Relaxed surfaces of FeZnCo2 (Fm-3m)

Miller indices refer to the conventional cell with roughly a = 5.7 Å. A slab's termination, or an adsorbate's site, needn't be the most stable one. Unless it was free, the lattice is the bulk crystal's, which may come from another functional.

A (110) slab (8 Co, 4 Fe and 4 Zn atoms, net moment 22.1 μB), relaxed in RPBE:
16
Lattice="4.0738 0 0 0 5.7612 0 0 0 20.2507" pbc="T T F"
Zn 0 2.881 6.773
Fe 0 0 7.093
Co 2.037 1.475 7.191
Co 2.037 4.286 7.191
Co 0 1.469 8.985
Co 0 4.293 8.985
Zn 2.037 0 9.195
Fe 2.037 2.881 9.188
Fe 0 0 11.063
Zn 0 2.881 11.056
Co 2.037 1.412 11.265
Co 2.037 4.349 11.265
Co 0 1.405 13.06
Co 0 4.356 13.06
Fe 2.037 2.881 13.158
Zn 2.037 0 13.477

A (110) slab with H added as an adsorbate (16 Co, 8 Fe, 1 H and 8 Zn atoms, net moment 43.6 μB), relaxed in RPBE with the first 16 atoms held:
33
Lattice="4.0738 5.7612 0 -4.0738 5.7612 0 0 0 20.2507" pbc="T T F"
Zn 0 2.881 5.523
Zn 0 8.642 5.523
Fe 0 0 5.843
Fe 0 5.761 5.843
Co -2.037 4.286 5.941
Co 2.037 4.286 5.941
Co -2.037 7.237 5.941
Co 2.037 7.237 5.941
Co 0 1.469 7.735
Co 0 4.293 7.735
Co 0 7.23 7.735
Co 0 10.054 7.735
Fe -2.037 2.881 7.938
Fe 2.037 2.881 7.938
Zn -2.037 5.761 7.945
Zn 2.037 5.761 7.945
Fe 0.004 0.006 9.817
Zn 0.005 2.881 9.802
Fe 0.004 5.755 9.817
Zn 0.004 8.642 9.806
Co -2.037 4.348 10.006
Co 2.042 4.348 10.008
Co -2.032 7.175 10.008
Co 2.037 7.175 10.006
Co 0 1.406 11.826
Co 0 4.355 11.826
Co 0.005 7.163 11.805
Co 0.005 10.121 11.805
Fe -2.007 8.642 11.911
Fe 2.03 8.642 11.912
Zn -2.035 5.765 12.215
Zn 2.039 5.758 12.215
H -0.288 2.881 12.707

A (110) slab with N added as an adsorbate (16 Co, 8 Fe, 1 N and 8 Zn atoms, net moment 42.6 μB), relaxed in RPBE with the first 16 atoms held:
33
Lattice="4.0738 5.7612 0 -4.0738 5.7612 0 0 0 20.2507" pbc="T T F"
Zn 0 2.881 5.523
Zn 0 8.642 5.523
Fe 0 0 5.843
Fe 0 5.761 5.843
Co -2.037 4.286 5.941
Co 2.037 4.286 5.941
Co -2.037 7.237 5.941
Co 2.037 7.237 5.941
Co 0 1.469 7.735
Co 0 4.293 7.735
Co 0 7.23 7.735
Co 0 10.054 7.735
Fe -2.037 2.881 7.938
Fe 2.037 2.881 7.938
Zn -2.037 5.761 7.945
Zn 2.037 5.761 7.945
Zn -0.001 2.881 9.799
Fe -0.001 5.81 9.788
Zn -0.001 8.642 9.801
Fe -0.001 11.474 9.788
Co -2.024 4.346 10.023
Co 2.022 4.345 10.022
Co -2.052 7.177 10.022
Co 2.05 7.176 10.023
Co -0.006 1.269 11.824
Co -0.006 4.492 11.824
Co -0.001 7.224 11.828
Co -0.001 10.059 11.828
Fe -2.009 2.881 11.96
Fe 2.004 2.881 11.957
Zn -2.04 5.764 12.21
Zn 2.033 5.759 12.21
N -0.001 2.881 12.526

A (110) slab (16 Co, 8 Fe and 8 Zn atoms, net moment 44 μB), relaxed in RPBE with the first 16 atoms held:
32
Lattice="4.0738 5.7612 0 -4.0738 5.7612 0 0 0 20.2507" pbc="T T F"
Zn 0 2.881 5.523
Zn 0 8.642 5.523
Fe 0 0 5.843
Fe 0 5.761 5.843
Co -2.037 4.286 5.941
Co 2.037 4.286 5.941
Co -2.037 7.237 5.941
Co 2.037 7.237 5.941
Co 0 1.469 7.735
Co 0 4.293 7.735
Co 0 7.23 7.735
Co 0 10.054 7.735
Fe -2.037 2.881 7.938
Fe 2.037 2.881 7.938
Zn -2.037 5.761 7.945
Zn 2.037 5.761 7.945
Zn -0.002 2.881 9.807
Fe -0.001 5.761 9.813
Fe 4.072 5.762 9.813
Zn -0.001 8.642 9.805
Co -2.039 4.348 10.014
Co 2.035 4.347 10.014
Co -2.038 7.175 10.014
Co 2.035 7.175 10.014
Co -0.002 1.405 11.809
Co -0.002 4.356 11.809
Co -0.002 7.169 11.805
Co -0.002 10.115 11.805
Fe 2.034 2.881 11.909
Fe 2.035 8.642 11.909
Zn -2.039 5.761 12.22
Zn 2.034 5.761 12.22
